Relaxed point defects in GaIn4Na5Mg10Te20 (P21)

Each is one defect in a periodic cell, named by the atoms that it adds and removes. Nearby atoms may have rearranged, and its site needn't be the most stable one. Unless it was free, the lattice is the bulk crystal's, which may come from another functional.

Na in place of one Te atom (Ga4In16Mg40Na21Te79, charge +3), loosely relaxed in r2SCAN+rVV10:
160
Lattice="0 15.0461 0 -2.6814 0 18.208 20.5352 0 -0.0066" pbc="T T T"
Na 2.563 3.711 0.14
Te 2.661 14.428 0.235
Te 2.704 6.721 0.312
Na 2.624 11.402 0.287
Te 5.43 10.315 0.645
Te 5.425 2.78 0.656
Mg 5.346 7.533 0.737
Mg 5.35 14.985 0.756
Te 10.86 6.523 1.188
Te 13.386 10.287 1.227
Te 10.887 14.031 1.213
Te 13.429 2.76 1.294
Mg 10.761 11.242 1.288
Mg 10.853 3.746 1.363
In 13.47 7.506 1.458
In 13.485 15.006 1.457
In 18.868 3.772 2.241
In 18.904 11.195 2.244
Te 18.975 6.558 2.337
Te 18.995 13.989 2.415
Te 0.907 2.771 2.472
Mg 1.068 7.482 2.485
Te 0.977 10.253 2.528
Mg 1.046 15.025 2.458
Mg 6.391 3.761 3.127
Mg 6.396 11.162 3.128
Te 6.235 6.545 3.201
Te 6.227 13.98 3.191
Te 9.061 3.008 3.434
Te 9.101 10.48 3.423
Na 9.065 15.005 3.4
Na 9.123 7.452 3.469
Te 14.466 6.63 3.928
Na 14.432 11.266 3.893
Te 14.463 14.297 3.982
Na 14.37 3.556 4.069
Te 17.27 2.73 4.233
Mg 17.128 7.463 4.238
Te 17.244 10.242 4.266
Mg 17.17 14.981 4.28
Te 4.483 2.538 4.698
Mg 1.964 3.732 4.833
Te 2.229 6.513 4.842
Te 2.257 13.991 4.757
Mg 2.091 11.192 4.887
Te 4.661 10.061 5.044
Ga 4.648 14.975 5.01
Ga 4.66 7.427 5.109
In 10.113 11.26 5.925
In 10.003 3.801 5.969
Te 10.14 14.062 6.036
Te 10.229 6.57 6.125
Mg 12.877 7.51 6.062
Mg 12.77 14.971 6.128
Te 12.716 10.286 6.191
Te 12.526 2.714 6.323
Mg 18.258 3.747 6.596
Te 18.17 6.522 6.659
Mg 18.17 11.197 6.708
Te 18.082 13.987 6.705
Te 0.375 2.891 6.987
Na 0.431 7.614 7.013
Te 0.375 10.619 7.024
Na 0.406 14.863 6.967
Na 5.433 3.352 7.343
Te 5.621 14.461 7.416
Te 5.633 6.578 7.465
Na 5.744 11.43 7.541
Mg 8.272 7.529 7.837
Mg 8.33 0.052 7.888
Te 8.513 10.288 8.001
Te 8.386 2.878 8.104
Te 16.284 2.763 8.288
Te 13.908 6.584 8.49
Te 13.871 13.911 8.454
Mg 13.742 3.824 8.556
Mg 13.836 11.108 8.609
In 16.391 15.035 8.62
In 16.558 7.405 8.734
Te 16.493 10.208 8.721
In 1.37 3.863 9.377
In 1.401 11.4 9.502
Mg 4.075 0.175 9.634
Mg 4.096 7.622 9.62
Te 1.476 6.645 9.678
Te 1.482 14.205 9.691
Te 3.99 10.385 9.769
Te 4 2.96 10.025
Te 8.931 6.32 10.315
Te 9.368 14.096 10.274
Mg 6.458 4.562 10.398
Mg 9.564 11.302 10.383
Mg 9.704 3.533 10.527
Na 11.892 7.34 10.646
Na 12.217 14.978 10.705
Te 12.374 2.968 10.847
Te 12.199 10.41 10.816
Na 17.512 3.092 10.932
Te 17.606 6.472 11.246
Te 17.493 14.574 11.176
Na 17.445 11.535 11.285
Mg -0.343 0.182 11.529
Te -0.283 10.401 11.492
Mg -0.354 7.639 11.552
Te -0.014 2.972 11.692
Te 5.198 14.146 11.94
Te 5.136 6.516 12.004
Mg 5.101 11.367 12.109
In 7.777 0.046 12.315
Te 7.669 2.841 12.267
Te 7.714 10.416 12.306
Na 2.676 4.434 12.538
In 7.68 7.648 12.489
Ga 13.22 11.191 13.13
Ga 13.284 3.79 13.193
Te 13.232 6.413 13.245
Mg 15.821 7.475 13.205
Mg 15.771 0.038 13.345
Te 13.267 13.836 13.274
Te 15.727 2.864 13.427
Te 15.664 10.259 13.384
Mg -1.461 4.737 13.572
Mg 0.649 11.337 13.922
Te 0.497 14.118 13.917
Te 0.653 6.573 13.967
Na 3.459 7.773 14.235
Te 3.4 10.762 14.312
Na 3.423 14.238 14.317
Na 8.933 3.736 14.831
Te 8.789 14.42 14.844
Te 8.773 6.762 14.89
Te 11.769 2.74 15.045
Na 8.87 11.383 14.952
Te 11.69 10.304 15.054
Mg 11.538 14.977 15.148
Mg 11.486 7.522 15.154
Te 17.213 6.332 15.39
Te -1.148 2.835 15.685
Te 16.854 14.06 15.691
Te -1.14 10.403 15.849
Mg 16.715 11.26 15.781
In -1.116 0.042 15.939
Mg 16.742 3.551 15.942
In -0.899 7.655 16.067
Te 4.46 6.593 16.932
In 4.434 11.333 16.892
Mg 7.145 7.546 17.041
Te 7.149 2.768 17.115
Te 7.006 10.323 17.088
Te 4.519 14.136 17.074
Mg 7.167 14.98 17.056
Mg 12.455 3.77 17.547
In 4.752 3.941 17.495
Te 12.386 6.544 17.587
Mg 12.577 11.197 17.556
Te 12.385 13.995 17.608
Na 15.341 7.24 17.74
Te 15.083 2.956 18.014
Te 15.222 10.338 17.958
Na 15.194 14.978 18.03

Na in place of one Te atom (Ga4In16Mg40Na21Te79, charge -1), relaxed in r2SCAN+rVV10:
160
Lattice="0 15.0461 0 -2.6814 0 18.208 20.5352 0 -0.0066" pbc="T T T"
Na 3.147 3.584 0.178
Te 2.723 6.675 0.214
Na 2.673 11.462 0.213
Te 2.792 14.5 0.26
Mg 5.383 7.6 0.597
Te 5.447 10.392 0.683
Mg 5.278 0.597 1.014
Mg 10.617 3.812 1.107
Te 10.833 6.605 1.075
Na 8.249 1.043 1.212
Te 13.283 2.884 1.167
Te 13.351 10.37 1.232
Te 10.751 14.163 1.193
Mg 10.718 11.341 1.269
In 13.363 0.104 1.42
In 13.406 7.56 1.406
In 18.949 3.781 2.149
In 18.937 11.292 2.207
Mg 1.14 0.048 2.436
Te 1.032 2.84 2.381
Te 19.009 6.569 2.373
Mg 1.138 7.45 2.391
Te 0.974 10.258 2.419
Te 19.058 14.085 2.452
Mg 6.099 3.203 2.617
Te 6.008 6.195 2.969
Mg 6.445 11.285 3.108
Na 8.828 7.3 3.249
Te 6.373 14.08 3.231
Te 9.001 3.06 3.348
Te 9.119 10.431 3.4
Na 14.441 3.716 3.838
Te 14.47 6.761 3.882
Na 14.436 11.26 3.903
Te 14.465 14.316 3.879
Na 9.284 15.017 3.863
Te 17.302 2.793 4.179
Mg 17.154 7.506 4.245
Te 17.286 10.302 4.22
Mg 17.162 0.01 4.268
Te 2.364 13.971 4.699
Mg 2.037 3.695 4.834
Te 2.195 6.502 4.803
Te 4.646 9.991 4.823
Mg 2.108 11.174 4.79
Te 4.597 2.568 4.945
Ga 4.681 7.329 4.921
Ga 4.751 15.001 5.087
In 10.138 3.76 5.838
Te 10.17 6.568 5.904
In 10.15 11.17 5.894
Mg 12.81 7.475 6.041
Mg 12.914 0.007 6.102
Te 12.746 2.789 6.174
Te 12.759 10.26 6.215
Te 10.36 13.935 6.336
Mg 18.207 3.741 6.638
Mg 18.23 11.29 6.644
Te 18.066 6.53 6.683
Te 18.099 14.079 6.698
Te 0.337 2.941 6.932
Te 0.39 10.547 6.94
Na 0.47 14.931 6.852
Na 0.368 7.512 6.972
Te 5.66 6.749 7.33
Na 5.803 3.735 7.424
Na 5.706 11.167 7.398
Te 5.665 14.223 7.448
Mg 8.345 7.463 7.825
Te 8.591 2.747 7.936
Mg 8.317 15.015 7.918
Te 8.537 10.251 7.958
Te 13.857 6.521 8.441
Te 16.414 10.32 8.538
Te 13.954 14.085 8.487
Te 16.421 2.806 8.571
Mg 13.783 3.73 8.59
Mg 13.795 11.298 8.591
In 16.443 7.525 8.716
In 16.538 0.016 8.786
In 1.395 3.745 9.408
In 1.419 11.314 9.439
Mg 4.071 7.537 9.538
Te 3.993 2.779 9.631
Te 1.449 6.548 9.607
Te 1.44 14.105 9.586
Mg 4.07 15.037 9.646
Te 4 10.331 9.755
Te 9.311 6.531 10.27
Mg 9.486 3.743 10.392
Mg 9.469 11.309 10.368
Te 9.263 14.093 10.361
Na 12.113 7.563 10.675
Na 12.123 14.983 10.722
Te 12.183 2.991 10.803
Te 12.18 10.602 10.81
Te 17.487 6.812 11.215
Na 17.48 11.229 11.206
Na 17.409 3.774 11.252
Te 17.536 14.28 11.276
Te -0.29 2.789 11.409
Mg -0.338 7.554 11.511
Te -0.192 10.342 11.492
Mg -0.301 0.007 11.554
Te 5.115 6.586 11.929
Mg 4.974 3.78 12.044
Te 5.062 14.102 12.088
Te 7.623 10.335 12.205
Mg 4.995 11.301 12.186
Te 7.627 2.856 12.269
In 7.693 7.531 12.318
In 7.642 0.065 12.376
Ga 13.133 3.77 13.144
Ga 13.165 11.305 13.167
Te 13.206 6.408 13.258
Mg 15.778 7.53 13.332
Te 13.242 13.939 13.339
Mg 15.818 0.002 13.361
Te 15.556 2.799 13.433
Te 15.592 10.342 13.403
Mg 0.745 3.773 13.8
Te 0.562 6.582 13.93
Mg 0.734 11.291 13.949
Te 0.648 14.092 13.984
Te 3.38 3.176 14.178
Na 3.434 0.205 14.399
Na 3.462 7.385 14.364
Te 3.394 10.517 14.36
Te 8.706 6.816 14.839
Na 8.783 11.247 14.818
Te 8.761 14.302 14.827
Te 11.549 2.872 15.033
Na 8.558 3.737 15.047
Mg 11.435 0.07 15.136
Mg 11.412 7.503 15.12
Te 11.65 10.319 15.06
Te 16.882 6.574 15.693
Mg 16.798 11.326 15.738
Te 16.962 14.122 15.724
Te -1.086 2.907 15.781
Mg 16.79 3.783 15.755
Te -1.128 10.341 15.821
In -0.993 0.124 15.96
In -1.041 7.531 15.989
Mg 7.071 0.064 16.866
In 4.339 11.453 16.852
Te 4.528 6.615 17.033
Mg 7.028 7.697 16.961
Te 6.557 2.807 17.135
In 3.562 3.759 17.15
Te 6.961 10.492 17.082
Te 4.368 14.265 17.137
Mg 12.496 3.794 17.508
Mg 12.468 11.338 17.534
Te 12.371 6.591 17.575
Te 12.298 14.133 17.596
Te 15.162 2.978 17.902
Te 15.16 10.618 17.916
Na 15.195 7.576 17.975
Na 15.189 14.97 18.021

Na in place of one Te atom (Ga4In16Mg40Na21Te79, charge -3), relaxed in r2SCAN+rVV10:
160
Lattice="0 15.0461 0 -2.6814 0 18.208 20.5352 0 -0.0066" pbc="T T T"
Te 2.698 7.098 0.23
Na 2.653 10.745 0.244
Te 2.714 13.962 0.341
Te 5.567 2.745 0.464
Na 2.935 4.147 0.528
Mg 5.408 7.418 0.668
Te 5.593 10.243 0.724
Mg 5.236 0.051 0.793
Mg 10.705 3.728 1.133
Te 10.934 6.53 1.068
Te 10.976 14.091 1.111
Mg 10.83 11.307 1.247
Te 13.375 2.862 1.268
Te 13.466 10.379 1.29
In 13.534 0.065 1.417
In 13.495 7.576 1.394
In 18.983 3.803 2.14
In 18.926 11.264 2.176
Te 19.066 6.603 2.272
Te 19.024 14.066 2.338
Te 0.998 2.727 2.408
Mg 1.156 14.968 2.442
Mg 1.207 7.518 2.477
Te 0.949 10.311 2.686
Mg 6.356 3.674 2.929
Mg 6.389 11.28 3.15
Te 6.26 6.49 3.19
Na 9.03 15.026 3.223
Te 9.082 3.022 3.343
Na 9.099 7.512 3.263
Te 6.16 14.081 3.277
Te 9.126 10.578 3.386
Te 14.476 6.782 3.908
Na 14.371 3.733 3.986
Na 14.479 11.297 3.995
Te 14.478 14.352 3.951
Te 17.247 2.816 4.089
Mg 17.187 0.038 4.187
Mg 17.19 7.482 4.166
Te 17.308 10.281 4.232
Te 2.299 6.444 4.791
Te 4.627 2.679 4.936
Mg 1.962 3.621 4.858
Te 2.24 14.113 4.896
Te 4.642 10.075 4.986
Mg 2.116 11.314 4.983
Ga 4.71 7.407 5.094
Ga 4.651 0.067 5.151
In 9.995 3.844 5.848
In 10.132 11.344 5.886
Te 10.123 14.154 5.944
Te 10.202 6.643 5.963
Mg 12.75 0.061 6.055
Mg 12.853 7.518 6.101
Te 12.704 10.32 6.244
Te 12.574 2.839 6.251
Mg 18.327 3.581 6.541
Te 18.059 6.411 6.575
Mg 18.258 11.318 6.636
Te 18.109 14.089 6.605
Na 0.273 7.637 6.668
Te 0.406 2.983 6.99
Na 0.411 0.008 7.135
Te 0.395 10.631 7.09
Te 5.714 6.699 7.453
Na 5.738 11.449 7.452
Te 5.595 14.481 7.562
Na 5.225 3.61 7.799
Mg 8.347 7.576 7.836
Mg 8.33 0.13 7.859
Te 8.332 2.927 7.903
Te 8.531 10.383 7.958
Te 16.353 2.671 8.388
Te 13.807 14.094 8.415
Te 13.933 6.529 8.488
Te 16.41 10.32 8.482
Mg 13.759 3.727 8.616
In 16.551 7.528 8.611
Mg 13.793 11.317 8.616
In 16.464 14.927 8.689
Te 1.561 6.845 9.179
Mg 4.104 7.64 9.605
In 1.461 11.234 9.622
Mg 3.978 0.129 9.8
Te 4.133 10.443 9.785
Te 1.403 14.049 9.83
In 0.458 4.104 9.923
Te 3.414 2.796 10.219
Mg 9.455 3.835 10.294
Te 9.322 6.632 10.282
Te 9.383 14.198 10.267
Mg 9.531 11.394 10.371
Na 12.17 7.577 10.73
Te 12.105 3.054 10.802
Na 17.382 4.024 10.841
Te 12.211 10.632 10.844
Na 12.268 15.024 10.877
Te 17.32 13.648 11.033
Te 17.718 7.008 11.116
Na 17.636 10.47 11.266
Mg 0.133 7.325 11.447
Mg -0.669 14.664 11.617
Te 0.076 10.169 11.778
Mg 5.156 3.951 11.921
Te 5.092 6.703 12.113
Te 5.216 14.177 12.101
Mg 5.1 11.366 12.205
Te 7.693 2.911 12.271
Te 7.719 10.407 12.256
In 7.812 0.099 12.368
Te -1.559 2.09 12.387
In 7.726 7.594 12.366
Na 1.62 2.278 12.829
Mg 16.552 0.395 13.054
Te 15.507 3.004 13.211
Ga 13.059 3.825 13.172
Te 1.238 5.391 13.157
Ga 13.269 11.384 13.18
Te 13.26 6.46 13.327
Mg 15.935 7.374 13.302
Te 13.57 13.983 13.393
Te 15.591 10.199 13.5
Mg -1.032 4.27 14.119
Te 0.701 14.291 14.06
Mg 0.724 11.492 14.162
Na 3.091 7.521 14.433
Te 3.463 10.685 14.431
Na 3.606 13.995 14.606
Te 8.805 6.831 14.839
Te 8.876 14.333 14.826
Na 8.813 11.3 14.907
Na 8.755 3.781 14.987
Te 11.605 2.8 15.087
Te 11.682 10.433 15.068
Mg 11.625 15.013 15.108
Te 17.627 6.275 15.22
Mg 11.491 7.636 15.164
In -0.087 7.821 15.47
Te 16.93 14.288 15.565
Mg 16.703 3.622 15.724
Mg 16.726 11.514 15.708
Te -1.268 10.596 15.783
In 4.098 3.502 15.939
In -1.001 0.026 16.181
Te -1.248 2.793 16.463
Te 4.429 6.41 16.92
Mg 6.978 7.43 16.943
Mg 7.24 0.144 16.979
Te 6.86 2.829 17.046
In 4.549 11.306 16.983
Te 7.102 10.234 17.124
Te 4.657 14.076 17.354
Mg 12.413 3.894 17.532
Na 15.687 7.289 17.538
Te 12.53 6.69 17.582
Mg 12.608 11.29 17.565
Te 12.488 14.097 17.614
Na 15.297 0.113 17.928
Te 15.066 3.128 17.902
Te 15.26 10.435 17.894

Na in place of one Te atom (Ga4In16Mg40Na21Te79, charge +2, atomic moments summing to 0.5 μB), loosely relaxed in r2SCAN+rVV10:
160
Lattice="0 15.0461 0 -2.6814 0 18.208 20.5352 0 -0.0066" pbc="T T T"
In 7.753 4.278 0.037
Na 2.635 3.76 0.147
Te 2.669 14.377 0.227
Te 2.739 6.768 0.314
Na 2.631 11.355 0.265
Te 5.425 2.75 0.473
Mg 5.434 7.567 0.643
Te 5.442 10.348 0.667
Mg 5.357 15.044 0.756
Te 10.843 6.459 1.127
Mg 10.874 3.64 1.212
Te 13.376 10.287 1.228
Te 10.891 14.062 1.223
Mg 10.76 11.278 1.305
Te 13.497 2.777 1.397
In 13.412 7.497 1.426
In 13.491 15.022 1.478
In 18.878 3.761 2.223
In 18.922 11.215 2.243
Te 18.985 6.552 2.336
Te 0.925 2.773 2.437
Te 19.008 14.005 2.43
Mg 1.07 15.027 2.435
Mg 1.087 7.471 2.481
Te 0.983 10.246 2.522
Mg 6.269 3.653 2.969
Te 6.201 6.473 3.132
Mg 6.417 11.186 3.133
Te 6.225 13.996 3.196
Na 9.047 0.031 3.377
Te 9.034 3.067 3.386
Na 9.099 7.357 3.428
Te 9.107 10.426 3.421
Te 14.453 6.687 3.916
Na 14.427 11.21 3.906
Te 14.474 14.252 3.988
Te 17.285 2.731 4.233
Na 14.4 3.643 4.158
Mg 17.13 7.467 4.227
Te 17.261 10.246 4.26
Mg 17.161 14.984 4.283
Te 2.251 13.974 4.745
Te 4.486 2.534 4.766
Mg 1.963 3.711 4.82
Te 2.234 6.495 4.839
Mg 2.11 11.177 4.878
Ga 4.682 7.403 5.049
Te 4.675 10.044 5.022
Ga 4.64 14.969 5.019
In 9.974 3.772 5.926
In 10.098 11.259 5.909
Te 10.127 14.064 6.008
Te 10.224 6.55 6.113
Mg 12.856 7.514 6.061
Mg 12.766 14.956 6.112
Te 12.701 10.289 6.215
Te 12.506 2.694 6.32
Mg 18.264 3.745 6.599
Te 18.159 6.523 6.659
Mg 18.173 11.192 6.706
Te 18.072 13.981 6.71
Te 0.372 2.88 6.992
Na 0.436 7.588 7.004
Te 0.377 10.603 7.017
Na 0.401 14.839 6.959
Na 5.448 3.41 7.359
Te 5.64 6.593 7.441
Te 5.615 14.406 7.418
Na 5.739 11.374 7.538
Mg 8.284 7.518 7.832
Mg 8.314 0.043 7.875
Te 8.52 10.281 7.999
Te 8.386 2.868 8.105
Te 16.282 2.765 8.287
Mg 13.727 3.81 8.545
Te 13.898 6.574 8.483
Te 13.855 13.922 8.462
Mg 13.828 11.12 8.621
In 16.381 15.034 8.622
In 16.545 7.399 8.738
Te 16.485 10.204 8.716
In 1.38 3.853 9.383
In 1.401 11.387 9.496
Mg 4.081 0.154 9.626
Mg 4.103 7.614 9.598
Te 1.478 6.637 9.673
Te 1.478 14.192 9.684
Te 3.985 10.378 9.783
Te 4.002 2.941 10.032
Te 8.948 6.321 10.317
Te 9.341 14.09 10.266
Mg 6.475 4.538 10.409
Mg 9.554 11.304 10.379
Mg 9.715 3.534 10.519
Na 11.9 7.342 10.652
Na 12.177 14.974 10.71
Te 12.193 10.416 10.826
Te 12.384 2.959 10.85
Na 17.515 3.05 10.936
Te 17.596 6.473 11.249
Te 17.492 14.565 11.175
Na 17.464 11.525 11.274
Mg -0.338 0.175 11.528
Te -0.27 10.392 11.499
Mg -0.354 7.626 11.553
Te -0.011 2.964 11.696
Te 5.143 6.503 11.976
Te 5.187 14.165 11.954
Mg 5.083 11.386 12.127
In 7.775 0.045 12.336
Te 7.707 2.843 12.282
Te 7.693 10.409 12.276
In 7.679 7.64 12.491
Na 2.716 4.392 12.603
Ga 13.218 11.201 13.14
Ga 13.271 3.786 13.207
Mg 15.816 7.479 13.219
Mg 15.769 0.038 13.347
Te 13.225 6.414 13.256
Te 13.26 13.849 13.278
Te 15.72 2.864 13.434
Te 15.666 10.268 13.374
Mg -1.478 4.725 13.582
Mg 0.671 11.348 13.928
Te 0.51 14.131 13.92
Te 0.638 6.553 13.96
Na 3.434 7.795 14.162
Te 3.409 10.781 14.332
Na 3.447 14.302 14.361
Te 8.78 14.356 14.842
Na 8.9 3.819 14.865
Te 8.747 6.833 14.918
Na 8.865 11.318 14.923
Te 11.73 2.749 15.044
Te 11.702 10.299 15.064
Mg 11.504 14.981 15.146
Mg 11.471 7.516 15.169
Te 17.197 6.338 15.41
Te -1.155 2.846 15.712
Te 16.865 14.063 15.683
Te -1.145 10.391 15.821
Mg 16.722 11.269 15.772
In -1.102 0.053 15.953
Mg 16.734 3.554 15.954
In -0.892 7.642 16.072
Te 4.399 6.625 16.792
In 4.455 11.351 16.922
Te 7.101 2.767 17.009
Mg 7.012 7.576 17.045
Mg 7.174 0.004 17.061
Te 7.028 10.351 17.11
Te 4.541 14.133 17.106
Mg 12.431 3.753 17.56
Te 12.384 6.534 17.596
Mg 12.561 11.218 17.568
Te 12.374 14.011 17.607
Na 15.32 7.291 17.76
Te 15.067 2.932 18.01
Te 15.218 10.378 17.958
Na 15.197 14.943 18.028

Na in place of one Te atom (Ga4In16Mg40Na21Te79, charge -2, atomic moments summing to 0.6 μB), relaxed in r2SCAN+rVV10:
160
Lattice="0 15.0461 0 -2.6814 0 18.208 20.5352 0 -0.0066" pbc="T T T"
Na 2.659 10.854 0.208
Te 2.714 6.993 0.267
Te 2.693 14.018 0.348
Te 5.55 2.754 0.464
Na 2.858 4.026 0.584
Mg 5.427 7.396 0.671
Te 5.565 10.228 0.714
Mg 5.243 0.059 0.795
Mg 10.66 3.717 1.138
Te 10.907 6.517 1.058
Te 10.96 14.077 1.117
Te 13.339 2.847 1.248
Mg 10.829 11.293 1.233
Te 13.469 10.358 1.272
In 13.517 0.052 1.42
In 13.473 7.555 1.375
In 18.968 3.785 2.208
In 18.947 11.274 2.16
Te 19.038 6.587 2.26
Te 19.017 14.075 2.311
Mg 1.168 7.516 2.47
Mg 1.134 14.98 2.479
Te 0.979 2.732 2.578
Te 0.975 10.313 2.644
Mg 6.315 3.678 2.946
Mg 6.374 11.283 3.137
Te 6.267 6.493 3.205
Na 9.021 15.009 3.236
Te 9.038 3.003 3.343
Na 9.108 7.53 3.27
Te 6.135 14.088 3.282
Te 9.11 10.589 3.371
Te 14.454 6.766 3.89
Te 14.478 14.35 3.947
Na 14.404 3.714 3.953
Na 14.476 11.299 3.985
Mg 17.156 7.487 4.137
Mg 17.182 0.033 4.169
Te 17.278 2.813 4.189
Te 17.314 10.282 4.194
Te 2.296 6.457 4.78
Te 2.225 14.118 4.922
Te 4.611 2.692 4.991
Mg 1.949 3.655 5.038
Te 4.651 10.084 5
Mg 2.122 11.315 4.96
Ga 4.707 7.421 5.097
Ga 4.637 0.076 5.164
In 9.979 3.825 5.838
In 10.111 11.331 5.879
Mg 12.746 0.05 6.048
Te 10.175 6.622 5.966
Te 10.119 14.14 5.951
Mg 12.821 7.509 6.072
Te 12.567 2.831 6.202
Te 12.685 10.31 6.22
Mg 18.329 3.628 6.639
Te 18.023 6.442 6.561
Na 0.232 7.672 6.575
Mg 18.257 11.323 6.599
Te 18.113 14.09 6.582
Na 0.376 0.08 7.118
Te 0.392 10.641 7.056
Te 0.402 3.068 7.257
Te 5.69 6.678 7.452
Na 5.742 11.451 7.473
Te 5.605 14.485 7.566
Mg 8.328 7.553 7.843
Mg 8.344 0.111 7.875
Te 8.373 2.904 7.943
Na 5.301 3.573 7.856
Te 8.522 10.357 7.955
Te 16.308 2.658 8.372
Te 16.38 10.339 8.425
Te 13.802 14.091 8.414
Te 13.889 6.523 8.466
Mg 13.726 3.72 8.564
In 16.486 7.555 8.575
Mg 13.758 11.315 8.592
In 16.458 14.916 8.657
Te 1.515 6.935 9.139
Mg 4.101 7.634 9.599
In 1.48 11.293 9.559
Mg 4.021 0.116 9.814
Te 4.124 10.432 9.791
Te 1.443 14.094 9.766
In 0.808 4.222 10.127
Mg 9.525 3.812 10.322
Te 9.316 6.606 10.286
Te 9.404 14.171 10.276
Te 3.542 2.792 10.36
Mg 9.536 11.366 10.36
Na 12.158 7.576 10.725
Te 12.176 2.997 10.81
Te 12.217 10.621 10.842
Na 17.131 4.053 10.85
Na 12.29 14.959 10.916
Te 17.374 13.678 11
Te 17.663 7.012 11.078
Na 17.549 10.52 11.21
Mg -0.016 7.557 11.315
Mg -0.601 14.68 11.575
Te 0.003 10.338 11.706
Mg 5.334 3.947 12.006
Te -1.405 2.22 12.093
Te 5.098 6.686 12.099
Te 5.253 14.17 12.107
Mg 5.124 11.365 12.193
Te 7.729 10.392 12.253
In 7.858 0.07 12.387
Te 7.833 2.886 12.352
In 7.735 7.587 12.368
Mg 16.71 0.461 12.984
Na 1.696 2.397 13.064
Te 0.977 5.63 13.094
Ga 13.109 3.789 13.17
Ga 13.258 11.374 13.185
Te 15.587 3.001 13.315
Te 13.259 6.425 13.307
Mg 15.903 7.396 13.288
Te 13.594 13.95 13.432
Te 15.59 10.192 13.481
Mg -1.251 4.288 13.984
Te 0.721 14.333 14.047
Mg 0.77 11.526 14.12
Na 3.109 7.561 14.366
Te 3.473 10.697 14.41
Na 3.628 14.004 14.597
Te 8.795 6.814 14.838
Na 8.825 11.28 14.908
Te 8.881 14.309 14.856
Te 11.681 2.753 15.09
Na 8.851 3.774 15.087
Te 11.69 10.39 15.065
Mg 11.629 14.963 15.113
Mg 11.486 7.595 15.15
Te 17.538 6.289 15.261
Te 17.005 14.241 15.465
In -0.172 7.615 15.567
Te -1.168 10.452 15.714
Mg 16.822 11.453 15.651
Mg 16.683 3.633 15.867
In 4.084 3.493 15.952
In -0.984 0.044 16.172
Te -1.21 2.822 16.354
Te 4.394 6.413 16.864
Mg 6.958 7.416 16.933
Mg 7.226 0.132 16.987
Te 6.831 2.822 17.028
In 4.536 11.297 16.986
Te 7.085 10.221 17.111
Te 4.64 14.064 17.355
Mg 12.438 3.846 17.554
Te 12.513 6.642 17.57
Na 15.601 7.346 17.571
Mg 12.62 11.272 17.551
Te 12.472 14.073 17.628
Na 15.321 15.026 17.832
Te 15.308 10.477 17.852
Te 15.066 3.009 18
